Relaxed structures from a DFT study of interstitial N at the coherent interface of C54 TiSi2(001) with O-terminated α-quartz SiO2(0001)

They can include metastable forms and reference structures, such as a clean host or a free molecule. Learned potentials proposed many of the starting structures, and made any amorphous part.

A slab (NO36Si53Ti19, net moment 0.2 μB), relaxed in r2SCAN with the first 18 atoms held:
109
Lattice="7.1153 4.1324 0 -7.1577 4.1324 0 0 0 37.04" pbc="T T F"
Si -4.676 4.954 15.169
Si 0.068 4.98 15.175
Si 4.831 4.99 15.181
O -5.15 3.595 15.866
O -0.385 3.609 15.864
O 4.371 3.619 15.863
O 2.377 1.972 16.343
O -2.396 1.996 16.363
O -0.05 6.122 16.351
Ti -0.74 3.095 17.642
Ti 4.021 3.1 17.641
Ti 1.616 7.224 17.646
Si -3.191 1.908 17.869
Si 1.578 1.91 17.852
Si -0.834 6.043 17.862
Si -0.539 0.388 18.054
Si -2.941 4.523 18.057
Si 1.821 4.516 18.051
O -0.458 1.63 6.487
O -2.864 5.768 6.492
O 1.908 5.768 6.486
O -0.681 2.89 7.471
O 4.079 2.897 7.477
O 1.688 7.029 7.471
Si -0.055 1.505 8.047
Si 2.308 5.642 8.047
Si -2.457 5.641 8.051
O 1.453 1.465 8.558
O -0.947 5.595 8.558
O 3.814 5.597 8.563
O -0.905 0.633 9.107
O -3.308 4.774 9.113
O 1.453 4.774 9.106
Si -4.786 4.985 9.726
Si -0.023 4.981 9.721
Si 4.736 4.978 9.726
O -5.322 3.572 10.292
O -0.553 3.565 10.285
O 4.198 3.567 10.294
O -2.348 1.848 10.998
O 2.395 1.857 10.997
O 0 5.983 10.994
Si -1.418 3.039 11.551
Si 3.328 3.042 11.558
Si 0.926 7.174 11.555
O 0.027 0.055 12.185
O -2.357 4.19 12.172
O 2.397 4.195 12.188
O -0.423 2.547 12.728
O 4.318 2.54 12.734
O 1.922 6.68 12.73
Si 0.103 1.163 13.361
Si -2.299 5.29 13.355
Si 2.457 5.302 13.365
O 1.61 1.321 13.904
O -0.797 5.473 13.904
O 3.959 5.485 13.915
O -3.164 4.827 14.638
O 1.583 4.857 14.648
O -0.771 0.733 14.65
Ti -4.344 5.244 20.009
Ti 0.413 5.24 20.004
Ti 5.173 5.244 20.008
Si -4.336 2.508 20.062
Si 0.425 2.506 20.059
Si -1.961 3.817 20.088
Si 2.793 3.815 20.089
Si -1.98 6.642 20.059
Si 0.395 7.95 20.085
Ti 0.44 1.103 22.206
Si -1.922 2.488 22.196
Si 2.848 2.489 22.209
Si -4.374 3.848 22.187
Si 0.389 3.848 22.179
Si 5.14 3.854 22.177
Ti -1.967 5.243 22.204
Ti 2.793 5.24 22.205
Si 0.448 6.618 22.192
Si -0.798 1.774 24.312
Ti -3.146 3.183 24.336
Ti 1.602 3.158 24.332
Si -5.489 4.561 24.349
Si -0.731 4.582 24.318
Si 4.016 4.562 24.33
Si -3.203 5.897 24.347
Si 1.555 5.908 24.335
Ti -0.791 7.287 24.305
Si -0.7 0.409 26.393
Ti -0.793 3.198 26.424
Si 1.615 1.799 26.508
Ti 4.003 3.163 26.479
Si 1.639 4.541 26.458
Si -3.137 4.553 26.545
Si -0.805 5.928 26.477
Si 3.938 5.931 26.458
Ti 1.618 7.274 26.519
Si 0.285 2.465 28.492
Si -6.666 3.937 28.529
Ti 5.212 5.189 28.488
Si 2.76 3.902 28.58
Ti 0.46 5.194 28.6
Si -1.945 6.509 28.625
Si -1.924 4.005 28.662
Ti -4.407 5.265 28.72
Si 2.875 6.423 28.727
N -0.965 7.65 29.624
Si 1.475 3.11 30.382
Ti -0.26 1.108 30.504
Si -2.663 2.718 30.457

A slab (NO36Si53Ti19), relaxed in r2SCAN with the first 18 atoms held:
109
Lattice="7.1153 4.1324 0 -7.1577 4.1324 0 0 0 37.04" pbc="T T F"
Si -4.676 4.954 15.169
Si 0.068 4.98 15.175
Si 4.831 4.99 15.181
O -5.15 3.595 15.866
O -0.385 3.609 15.864
O 4.371 3.619 15.863
O 2.377 1.972 16.343
O -2.396 1.996 16.363
O -0.05 6.122 16.351
Ti -0.74 3.095 17.642
Ti 4.021 3.1 17.641
Ti 1.616 7.224 17.646
Si -3.191 1.908 17.869
Si 1.578 1.91 17.852
Si -0.834 6.043 17.862
Si -0.539 0.388 18.054
Si -2.941 4.523 18.057
Si 1.821 4.516 18.051
O -0.459 1.627 6.485
O -2.864 5.768 6.49
O 1.908 5.77 6.486
O -0.681 2.888 7.468
O 4.079 2.896 7.475
O 1.686 7.029 7.471
Si -0.055 1.504 8.044
Si -2.457 5.641 8.049
Si 2.308 5.642 8.046
O 1.452 1.465 8.557
O -0.948 5.594 8.556
O 3.814 5.597 8.562
O -0.906 0.632 9.105
O -3.309 4.774 9.112
O 1.452 4.772 9.104
Si -4.786 4.985 9.725
Si -0.024 4.98 9.72
Si 4.735 4.978 9.725
O -5.323 3.573 10.291
O -0.554 3.565 10.284
O 4.198 3.567 10.293
O -2.348 1.848 10.997
O 2.394 1.857 10.995
O 0.001 5.982 10.992
Si -1.418 3.038 11.55
Si 3.328 3.042 11.557
Si 0.926 7.173 11.554
O 0.027 0.053 12.186
O -2.357 4.189 12.173
O 2.397 4.194 12.188
O -0.422 2.545 12.725
O 4.318 2.538 12.732
O 1.922 6.679 12.728
Si 0.103 1.162 13.361
Si -2.299 5.289 13.355
Si 2.457 5.301 13.364
O 1.61 1.321 13.904
O -0.797 5.472 13.904
O 3.959 5.484 13.915
O -3.164 4.827 14.638
O 1.583 4.858 14.648
O -0.771 0.734 14.65
Ti -4.343 5.244 20.006
Ti 0.413 5.242 20.005
Ti 5.173 5.244 20.009
Si -4.337 2.51 20.065
Si 0.425 2.503 20.057
Si -1.963 3.815 20.088
Si 2.793 3.817 20.088
Si -1.978 6.643 20.059
Si 0.396 7.951 20.086
Ti 0.442 1.106 22.206
Si -1.916 2.487 22.202
Si 2.85 2.49 22.203
Si -4.375 3.847 22.186
Si 0.393 3.848 22.177
Si 5.139 3.853 22.181
Ti -1.968 5.241 22.201
Ti 2.792 5.239 22.205
Si 0.441 6.62 22.197
Si -0.797 1.762 24.323
Ti -3.149 3.18 24.338
Ti 1.609 3.154 24.329
Si -0.742 4.561 24.306
Si 4.018 4.575 24.332
Si -3.205 5.896 24.343
Si 1.568 5.922 24.331
Ti -0.79 7.303 24.321
Si -5.487 4.573 24.356
Ti -0.791 3.175 26.438
Si 1.627 4.547 26.427
Si -0.809 5.894 26.42
Si -0.689 0.426 26.451
Si 1.636 1.78 26.545
Ti 4.015 3.169 26.473
Si 3.942 5.943 26.473
Ti 1.596 7.292 26.508
Si -3.164 4.565 26.559
Ti -1.927 1.135 28.533
Si 0.343 2.556 28.528
Si 2.781 4.001 28.523
Si -1.936 3.984 28.618
Ti 0.444 5.231 28.559
Si -1.8 6.538 28.555
Si 2.807 6.481 28.684
Si 0.302 7.931 28.656
Ti -4.427 5.287 28.946
Si -2.788 2.802 30.419
Si 1.729 3.35 30.53
Ti 0.222 1.201 30.56
N 2.02 1.581 30.75

A slab (NO36Si53Ti19, net moment 1.7 μB), relaxed in r2SCAN with the first 18 atoms held:
109
Lattice="7.1153 4.1324 0 -7.1577 4.1324 0 0 0 37.04" pbc="T T F"
Si -4.676 4.954 15.169
Si 0.068 4.98 15.175
Si 4.831 4.99 15.181
O -5.15 3.595 15.866
O -0.385 3.609 15.864
O 4.371 3.619 15.863
O 2.377 1.972 16.343
O -2.396 1.996 16.363
O -0.05 6.122 16.351
Ti -0.74 3.095 17.642
Ti 4.021 3.1 17.641
Ti 1.616 7.224 17.646
Si -3.191 1.908 17.869
Si 1.578 1.91 17.852
Si -0.834 6.043 17.862
Si -0.539 0.388 18.054
Si -2.941 4.523 18.057
Si 1.821 4.516 18.051
O -4.005 5.044 4.844
N -3.9 5.06 5.961
O -0.081 1.198 6.443
O -2.349 4.675 6.361
O 1.881 5.441 6.501
O 1.791 6.881 7.216
Si -2.022 4.375 7.907
Si -0.139 1.678 7.993
O -1.073 3.022 7.966
Si 2.301 5.592 8.062
O 1.412 1.655 8.537
O 3.818 5.479 8.519
O -1.08 5.469 8.668
O -3.406 4.438 8.806
O -0.867 0.682 9.066
O 1.435 4.897 9.213
Si -4.749 4.974 9.54
Si 4.798 4.995 9.718
Si -0.053 5.044 9.828
O -5.405 3.63 10.188
O 4.303 3.607 10.337
O -0.408 3.627 10.509
O 2.612 1.791 10.848
O -2.331 1.93 10.939
O -0.081 6.112 11.029
Si 3.389 3.024 11.521
Si 0.94 7.251 11.514
Si -1.415 3.061 11.623
O 0.074 0.127 12.197
O 2.401 4.143 12.16
O -2.394 4.2 12.201
O 1.963 6.671 12.638
O 4.309 2.552 12.768
O -0.512 2.553 12.863
Si 2.459 5.285 13.309
Si 0.097 1.177 13.411
Si -2.309 5.302 13.374
O 1.613 1.35 13.922
O -0.808 5.481 13.921
O 3.957 5.461 13.904
O 1.572 4.879 14.608
O -0.758 0.698 14.697
O -3.16 4.827 14.666
Ti -4.344 5.244 20.01
Ti 0.414 5.242 20.006
Ti 5.173 5.244 20.009
Si -4.335 2.508 20.064
Si 0.425 2.505 20.057
Si -1.963 3.817 20.088
Si 2.793 3.819 20.09
Si -1.977 6.642 20.061
Si 0.395 7.95 20.086
Ti 0.443 1.105 22.204
Si -1.912 2.487 22.198
Si 2.848 2.49 22.206
Si -4.376 3.848 22.185
Si 0.394 3.847 22.174
Si 5.143 3.854 22.18
Ti -1.968 5.243 22.205
Ti 2.792 5.242 22.21
Si 0.448 6.62 22.2
Si -0.798 1.753 24.316
Ti -3.145 3.182 24.327
Ti 1.607 3.162 24.33
Si -0.733 4.569 24.304
Si 4.02 4.567 24.334
Si -3.199 5.905 24.347
Si 1.568 5.926 24.35
Ti -0.789 7.299 24.318
Si -5.491 4.561 24.351
Si -0.682 0.407 26.446
Ti -0.797 3.183 26.413
Si -0.796 5.894 26.437
Si 3.933 5.935 26.45
Si 1.629 1.785 26.497
Ti 4.009 3.17 26.487
Si -3.142 4.559 26.519
Si 1.631 4.55 26.455
Ti 1.602 7.307 26.552
Ti -1.911 1.151 28.508
Si 0.354 2.499 28.46
Si -1.922 4.013 28.593
Si 2.78 3.954 28.575
Ti 0.449 5.211 28.607
Si -1.785 6.582 28.566
Ti -4.371 5.263 28.711
Si 2.831 6.479 28.677
Si 0.33 7.978 28.77
Si -2.785 2.838 30.419
Si 1.567 3.126 30.377
Ti -0.322 1.446 30.552

A slab (O36Si53Ti19, net moment 2.7 μB), relaxed in r2SCAN with the first 18 atoms held:
108
Lattice="7.1153 4.1324 0 -7.1577 4.1324 0 0 0 37.04" pbc="T T F"
Si -4.676 4.954 15.169
Si 0.068 4.98 15.175
Si 4.831 4.99 15.181
O -5.15 3.595 15.866
O -0.385 3.609 15.864
O 4.371 3.619 15.863
O 2.377 1.972 16.343
O -2.396 1.996 16.363
O -0.05 6.122 16.351
Ti -0.74 3.095 17.642
Ti 4.021 3.1 17.641
Ti 1.616 7.224 17.646
Si -3.191 1.908 17.869
Si 1.578 1.91 17.852
Si -0.834 6.043 17.862
Si -0.539 0.388 18.054
Si -2.941 4.523 18.057
Si 1.821 4.516 18.051
O -0.144 1.185 6.415
O -2.286 4.79 6.373
O -2.915 5.98 6.434
O 1.818 5.469 6.522
O 1.71 6.885 7.292
O -1.093 3.037 7.913
Si -0.155 1.676 7.96
Si -2.002 4.392 7.979
Si 2.283 5.585 8.07
O 1.4 1.646 8.493
O 3.807 5.492 8.513
O -1.065 5.478 8.726
O -3.413 4.432 8.793
O -0.877 0.716 9.065
O 1.452 4.855 9.232
Si -4.769 4.982 9.515
Si 4.784 5.003 9.711
Si -0.021 5.025 9.867
O -5.412 3.64 10.182
O 4.309 3.609 10.33
O -0.416 3.602 10.505
O 2.6 1.808 10.815
O -2.353 1.932 10.939
O -0.042 6.087 11.067
Si 3.384 3.028 11.508
Si 0.959 7.258 11.522
Si -1.427 3.05 11.628
O 2.401 4.152 12.149
O 0.078 0.124 12.199
O -2.392 4.204 12.195
O 1.992 6.688 12.641
O 4.298 2.546 12.755
O -0.522 2.545 12.865
Si 2.464 5.29 13.306
Si 0.097 1.174 13.416
Si -2.311 5.304 13.371
O 1.613 1.352 13.921
O -0.813 5.484 13.922
O 3.962 5.457 13.9
O 1.57 4.883 14.597
O -0.757 0.693 14.7
O -3.162 4.826 14.66
Ti -4.344 5.244 20.009
Ti 0.414 5.242 20.006
Ti 5.173 5.244 20.009
Si -4.335 2.508 20.064
Si 0.425 2.505 20.056
Si -1.963 3.817 20.087
Si 2.794 3.819 20.09
Si -1.977 6.642 20.061
Si 0.395 7.95 20.086
Ti 0.443 1.105 22.204
Si -1.912 2.486 22.198
Si 2.848 2.49 22.206
Si -4.376 3.848 22.184
Si 0.394 3.847 22.174
Si 5.142 3.854 22.18
Ti -1.968 5.242 22.204
Ti 2.792 5.242 22.21
Si 0.447 6.62 22.2
Si -0.799 1.753 24.315
Ti -3.145 3.182 24.326
Ti 1.607 3.162 24.329
Si -0.733 4.568 24.304
Si 4.02 4.567 24.334
Si -3.199 5.905 24.346
Si 1.568 5.926 24.349
Ti -0.789 7.299 24.317
Si -5.491 4.561 24.35
Si -0.682 0.407 26.446
Ti -0.797 3.183 26.413
Si -0.796 5.894 26.436
Si 3.933 5.935 26.45
Si 1.629 1.785 26.497
Ti 4.009 3.17 26.486
Si -3.142 4.559 26.519
Si 1.631 4.55 26.454
Ti 1.602 7.307 26.551
Ti -1.911 1.15 28.508
Si 0.353 2.499 28.459
Si -1.923 4.012 28.593
Si 2.78 3.954 28.574
Ti 0.449 5.211 28.607
Si -1.785 6.581 28.565
Ti -4.372 5.262 28.71
Si 2.831 6.479 28.677
Si 0.33 7.978 28.769
Si -2.784 2.836 30.419
Si 1.567 3.126 30.377
Ti -0.322 1.445 30.551

A slab (NO36Si53Ti19, net moment 1.7 μB), relaxed in r2SCAN with the first 18 atoms held:
109
Lattice="7.1153 4.1324 0 -7.1577 4.1324 0 0 0 37.04" pbc="T T F"
Si -4.676 4.954 15.169
Si 0.068 4.98 15.175
Si 4.831 4.99 15.181
O -5.15 3.595 15.866
O -0.385 3.609 15.864
O 4.371 3.619 15.863
O 2.377 1.972 16.343
O -2.396 1.996 16.363
O -0.05 6.122 16.351
Ti -0.74 3.095 17.642
Ti 4.021 3.1 17.641
Ti 1.616 7.224 17.646
Si -3.191 1.908 17.869
Si 1.578 1.91 17.852
Si -0.834 6.043 17.862
Si -0.539 0.388 18.054
Si -2.941 4.523 18.057
Si 1.821 4.516 18.051
N 0.947 0.586 5.433
O 1.908 1.158 5.563
O -0.246 1.069 6.441
O -2.415 4.669 6.415
O 1.85 5.436 6.529
O 1.71 6.859 7.273
Si -0.154 1.637 7.939
Si -1.997 4.359 7.946
O -1.033 3.031 7.973
Si 2.295 5.582 8.084
O 1.407 1.635 8.476
O 3.819 5.508 8.525
O -1.067 5.459 8.715
O -3.407 4.456 8.797
O -0.871 0.683 9.059
O 1.459 4.865 9.245
Si -4.767 4.987 9.514
Si 4.799 5 9.714
Si -0.029 5.024 9.859
O -5.406 3.642 10.182
O 4.3 3.613 10.331
O -0.39 3.611 10.54
O 2.585 1.814 10.819
O -2.328 1.926 10.945
O -0.053 6.1 11.053
Si 3.377 3.029 11.508
Si 0.954 7.259 11.515
Si -1.416 3.053 11.637
O 0.078 0.128 12.199
O -2.396 4.198 12.202
O 2.4 4.151 12.158
O 1.982 6.687 12.642
O 4.294 2.545 12.755
O -0.529 2.547 12.889
Si 2.461 5.293 13.306
Si 0.095 1.171 13.418
Si -2.313 5.303 13.37
O 1.611 1.351 13.926
O -0.815 5.484 13.925
O 3.959 5.46 13.906
O 1.571 4.886 14.604
O -0.756 0.686 14.706
O -3.161 4.829 14.666
Ti -4.343 5.244 20.01
Ti 0.414 5.242 20.007
Ti 5.173 5.244 20.009
Si -4.335 2.508 20.065
Si 0.426 2.506 20.057
Si -1.963 3.817 20.088
Si 2.793 3.819 20.09
Si -1.977 6.642 20.062
Si 0.395 7.95 20.087
Ti 0.444 1.105 22.205
Si -1.912 2.487 22.199
Si 2.848 2.49 22.207
Si -4.375 3.848 22.185
Si 0.394 3.847 22.175
Si 5.143 3.854 22.18
Ti -1.967 5.243 22.206
Ti 2.792 5.242 22.211
Si 0.448 6.62 22.2
Si -0.798 1.753 24.316
Ti -3.144 3.182 24.327
Ti 1.608 3.162 24.33
Si -0.732 4.569 24.305
Si 4.02 4.567 24.335
Si -3.198 5.906 24.347
Ti -0.789 7.3 24.318
Si -5.491 4.561 24.351
Si 1.569 5.927 24.35
Si -0.681 0.407 26.447
Ti -0.796 3.183 26.413
Si -0.795 5.894 26.438
Si 1.63 1.785 26.498
Ti 4.01 3.171 26.488
Si -3.142 4.559 26.519
Si 1.632 4.551 26.456
Si 3.934 5.935 26.45
Ti 1.603 7.307 26.552
Ti -1.91 1.151 28.509
Si 0.354 2.499 28.46
Si -1.921 4.013 28.594
Si 2.781 3.955 28.575
Ti 0.45 5.212 28.608
Si -1.784 6.582 28.566
Ti -4.37 5.263 28.711
Si 2.832 6.48 28.678
Si 0.331 7.979 28.77
Si -2.783 2.837 30.419
Si 1.568 3.127 30.377
Ti -0.32 1.446 30.552

A slab (O36Si53Ti19, net moment 2.7 μB), relaxed in r2SCAN with the first 18 atoms held:
108
Lattice="7.1153 4.1324 0 -7.1577 4.1324 0 0 0 37.04" pbc="T T F"
Si -4.676 4.954 15.169
Si 0.068 4.98 15.175
Si 4.831 4.99 15.181
O -5.15 3.595 15.866
O -0.385 3.609 15.864
O 4.371 3.619 15.863
O 2.377 1.972 16.343
O -2.396 1.996 16.363
O -0.05 6.122 16.351
Ti -0.74 3.095 17.642
Ti 4.021 3.1 17.641
Ti 1.616 7.224 17.646
Si -3.191 1.908 17.869
Si 1.578 1.91 17.852
Si -0.834 6.043 17.862
Si -0.539 0.388 18.054
Si -2.941 4.523 18.057
Si 1.821 4.516 18.051
O 0.41 1.936 6.147
O -2.444 4.733 6.419
O -0.323 0.829 6.466
O 1.812 5.47 6.535
O 1.695 6.885 7.302
Si -0.132 1.694 7.937
O -1.089 3.026 7.937
Si -2.018 4.381 7.938
Si 2.282 5.592 8.083
O 1.407 1.625 8.499
O 3.81 5.492 8.509
O -1.065 5.456 8.711
O -3.411 4.452 8.809
O -0.866 0.73 9.053
O 1.456 4.86 9.245
Si -4.767 4.979 9.532
Si 4.798 5.011 9.704
Si -0.031 5.022 9.858
O -5.405 3.636 10.199
O 4.316 3.617 10.326
O -0.401 3.602 10.522
O 2.596 1.816 10.825
O -2.348 1.934 10.938
O -0.056 6.091 11.058
Si 3.391 3.035 11.504
Si 0.948 7.252 11.526
Si -1.424 3.052 11.63
O 0.07 0.122 12.203
O -2.394 4.203 12.198
O 2.408 4.154 12.152
O 1.975 6.684 12.653
O 4.304 2.551 12.754
O -0.531 2.544 12.877
Si 2.462 5.289 13.309
Si 0.093 1.172 13.417
Si -2.31 5.307 13.368
O 1.609 1.351 13.925
O -0.812 5.485 13.924
O 3.959 5.461 13.906
O 1.571 4.878 14.604
O -0.756 0.691 14.706
O -3.162 4.832 14.662
Ti -4.343 5.244 20.01
Ti 0.414 5.242 20.006
Ti 5.174 5.244 20.009
Si -4.335 2.508 20.064
Si 0.426 2.506 20.057
Si -1.963 3.817 20.088
Si 2.794 3.819 20.09
Si -1.977 6.642 20.061
Si 0.395 7.95 20.087
Ti 0.445 1.105 22.204
Si -1.911 2.487 22.199
Si 2.849 2.49 22.207
Si -4.374 3.848 22.185
Si 0.395 3.847 22.175
Si 5.144 3.854 22.18
Ti -1.967 5.243 22.205
Ti 2.793 5.242 22.21
Si 0.449 6.621 22.2
Si -0.797 1.754 24.316
Ti -3.143 3.182 24.327
Ti 1.609 3.162 24.33
Si -0.731 4.569 24.305
Si 4.021 4.567 24.335
Si -3.197 5.906 24.347
Ti -0.788 7.3 24.318
Si -5.49 4.561 24.351
Si 1.57 5.927 24.35
Si -0.68 0.408 26.447
Ti -0.795 3.184 26.413
Si -0.794 5.895 26.437
Si 1.631 1.785 26.498
Ti 4.011 3.171 26.488
Si -3.141 4.559 26.519
Si 1.633 4.551 26.455
Si 3.935 5.935 26.45
Ti 1.604 7.307 26.552
Ti -1.908 1.152 28.509
Si 0.356 2.5 28.46
Si -1.92 4.015 28.593
Si 2.783 3.956 28.575
Ti 0.452 5.213 28.607
Si -1.782 6.583 28.566
Ti -4.369 5.264 28.711
Si 2.834 6.481 28.677
Si 0.333 7.979 28.77
Si -2.781 2.838 30.419
Si 1.57 3.128 30.377
Ti -0.318 1.446 30.552

A slab (NO36Si53Ti19, net moment 1.7 μB), relaxed in r2SCAN with the first 18 atoms held:
109
Lattice="7.1153 4.1324 0 -7.1577 4.1324 0 0 0 37.04" pbc="T T F"
Si -4.676 4.954 15.169
Si 0.068 4.98 15.175
Si 4.831 4.99 15.181
O -5.15 3.595 15.866
O -0.385 3.609 15.864
O 4.371 3.619 15.863
O 2.377 1.972 16.343
O -2.396 1.996 16.363
O -0.05 6.122 16.351
Ti -0.74 3.095 17.642
Ti 4.021 3.1 17.641
Ti 1.616 7.224 17.646
Si -3.191 1.908 17.869
Si 1.578 1.91 17.852
Si -0.834 6.043 17.862
Si -0.539 0.388 18.054
Si -2.941 4.523 18.057
Si 1.821 4.516 18.051
N 3.31 4.724 5.425
O 4.28 5.277 5.571
O -0.005 0.533 6.409
O 2.121 5.196 6.442
O -2.916 5.418 6.535
O 4.104 2.714 7.269
Si -6.748 4.357 7.941
Si 2.212 5.769 7.94
O 1.335 7.164 7.971
Si -2.466 5.576 8.087
O -0.94 5.506 8.522
O 3.772 5.765 8.48
O 1.334 1.328 8.712
O 6.113 4.446 8.79
O 1.49 4.819 9.059
O -3.301 4.864 9.253
Si 4.757 4.979 9.512
Si 0.043 5.002 9.711
Si -4.791 5.028 9.862
O 4.116 3.636 10.181
O -0.451 3.61 10.322
O -5.162 3.62 10.547
O -2.156 1.803 10.817
O 0.023 6.059 10.943
O 2.341 1.976 11.052
Si -1.368 3.023 11.501
Si 3.358 3.126 11.515
Si 0.928 7.188 11.642
O -2.354 4.141 12.145
O -0.013 0.059 12.219
O 2.452 4.268 12.2
O 4.379 2.543 12.641
O -0.444 2.549 12.747
O 1.817 6.679 12.891
Si -2.294 5.279 13.296
Si 0.089 1.175 13.377
Si 2.45 5.309 13.421
O 1.593 1.332 13.924
O -0.797 5.447 13.895
O 3.96 5.515 13.937
O -3.176 4.856 14.595
O -0.767 0.737 14.68
O 1.598 4.81 14.702
Ti -4.343 5.244 20.01
Ti 0.414 5.242 20.006
Ti 5.174 5.244 20.01
Si -4.335 2.508 20.064
Si 0.426 2.506 20.058
Si -1.963 3.817 20.088
Si 2.794 3.819 20.091
Si -1.977 6.642 20.061
Si 0.395 7.95 20.087
Ti 0.444 1.105 22.205
Si -1.911 2.487 22.199
Si 2.848 2.49 22.207
Si -4.375 3.848 22.185
Si 0.395 3.847 22.175
Si 5.143 3.854 22.18
Ti -1.967 5.243 22.205
Ti 2.793 5.242 22.211
Si 0.448 6.62 22.2
Si -0.798 1.753 24.316
Ti -3.144 3.182 24.327
Ti 1.608 3.162 24.33
Si -0.732 4.569 24.305
Si 4.021 4.567 24.335
Si -3.198 5.906 24.347
Ti -0.788 7.3 24.318
Si -5.49 4.561 24.351
Si 1.569 5.927 24.35
Si -0.681 0.407 26.447
Ti -0.796 3.183 26.413
Si -0.795 5.894 26.438
Si 1.63 1.785 26.498
Ti 4.01 3.171 26.488
Si -3.141 4.559 26.519
Si 1.632 4.551 26.456
Si 3.935 5.935 26.45
Ti 1.603 7.307 26.552
Ti -1.91 1.151 28.509
Si 0.355 2.5 28.46
Si -1.921 4.013 28.594
Si 2.782 3.955 28.575
Ti 0.451 5.212 28.608
Si -1.784 6.583 28.566
Ti -4.37 5.263 28.711
Si 2.833 6.48 28.678
Si 0.332 7.979 28.77
Si -2.782 2.837 30.42
Si 1.569 3.127 30.377
Ti -0.32 1.446 30.552

A slab (O36Si53Ti19, net moment 2.7 μB), relaxed in r2SCAN with the first 18 atoms held:
108
Lattice="7.1153 4.1324 0 -7.1577 4.1324 0 0 0 37.04" pbc="T T F"
Si -4.676 4.954 15.169
Si 0.068 4.98 15.175
Si 4.831 4.99 15.181
O -5.15 3.595 15.866
O -0.385 3.609 15.864
O 4.371 3.619 15.863
O 2.377 1.972 16.343
O -2.396 1.996 16.363
O -0.05 6.122 16.351
Ti -0.74 3.095 17.642
Ti 4.021 3.1 17.641
Ti 1.616 7.224 17.646
Si -3.191 1.908 17.869
Si 1.578 1.91 17.852
Si -0.834 6.043 17.862
Si -0.539 0.388 18.054
Si -2.941 4.523 18.057
Si 1.821 4.516 18.051
O 2.775 6.066 6.148
O -0.043 0.597 6.414
O 2.04 4.96 6.466
O -2.956 5.455 6.539
O 4.081 2.741 7.3
Si 0.384 0.247 7.933
Si 2.23 5.827 7.936
O 1.275 7.159 7.934
Si -2.484 5.586 8.085
O -0.953 5.493 8.507
O 3.768 5.754 8.501
O 1.332 1.326 8.707
O 6.106 4.444 8.803
O 1.491 4.867 9.052
O -3.308 4.857 9.252
Si 4.753 4.972 9.53
Si 0.038 5.013 9.7
Si -4.797 5.025 9.86
O 4.115 3.629 10.197
O -0.439 3.614 10.314
O -5.178 3.61 10.527
O -2.149 1.806 10.823
O 0 6.066 10.937
O 2.335 1.966 11.056
Si -1.356 3.029 11.496
Si 3.349 3.117 11.525
Si 0.919 7.185 11.634
O -2.347 4.144 12.141
O -0.013 0.062 12.216
O 2.443 4.26 12.206
O 4.371 2.539 12.652
O -0.434 2.555 12.744
O 1.815 6.675 12.877
Si -2.293 5.275 13.299
Si 0.091 1.178 13.375
Si 2.448 5.309 13.42
O 1.595 1.332 13.923
O -0.797 5.448 13.895
O 3.959 5.514 13.935
O -3.176 4.848 14.596
O -0.768 0.74 14.677
O 1.598 4.815 14.703
Ti -4.344 5.244 20.01
Ti 0.414 5.242 20.006
Ti 5.173 5.244 20.01
Si -4.335 2.508 20.064
Si 0.426 2.505 20.058
Si -1.963 3.817 20.088
Si 2.793 3.819 20.091
Si -1.978 6.642 20.061
Si 0.395 7.95 20.087
Ti 0.443 1.105 22.204
Si -1.912 2.486 22.199
Si 2.848 2.49 22.206
Si -4.376 3.848 22.185
Si 0.394 3.847 22.174
Si 5.143 3.854 22.18
Ti -1.968 5.242 22.205
Ti 2.792 5.242 22.211
Si 0.448 6.62 22.2
Si -0.798 1.753 24.316
Ti -3.145 3.182 24.327
Ti 1.607 3.162 24.33
Si -0.733 4.568 24.305
Si 4.02 4.567 24.335
Si -3.198 5.905 24.347
Ti -0.789 7.299 24.318
Si -5.491 4.561 24.351
Si 1.568 5.926 24.35
Si -0.682 0.407 26.447
Ti -0.797 3.183 26.413
Si -0.796 5.894 26.437
Si 1.629 1.785 26.497
Ti 4.009 3.17 26.487
Si -3.142 4.559 26.519
Si 1.631 4.55 26.455
Si 3.934 5.935 26.45
Ti 1.603 7.307 26.552
Ti -1.911 1.15 28.509
Si 0.354 2.499 28.46
Si -1.922 4.013 28.594
Si 2.781 3.954 28.575
Ti 0.449 5.211 28.608
Si -1.785 6.582 28.566
Ti -4.371 5.263 28.711
Si 2.831 6.479 28.677
Si 0.331 7.978 28.769
Si -2.784 2.836 30.419
Si 1.567 3.126 30.377
Ti -0.321 1.445 30.552
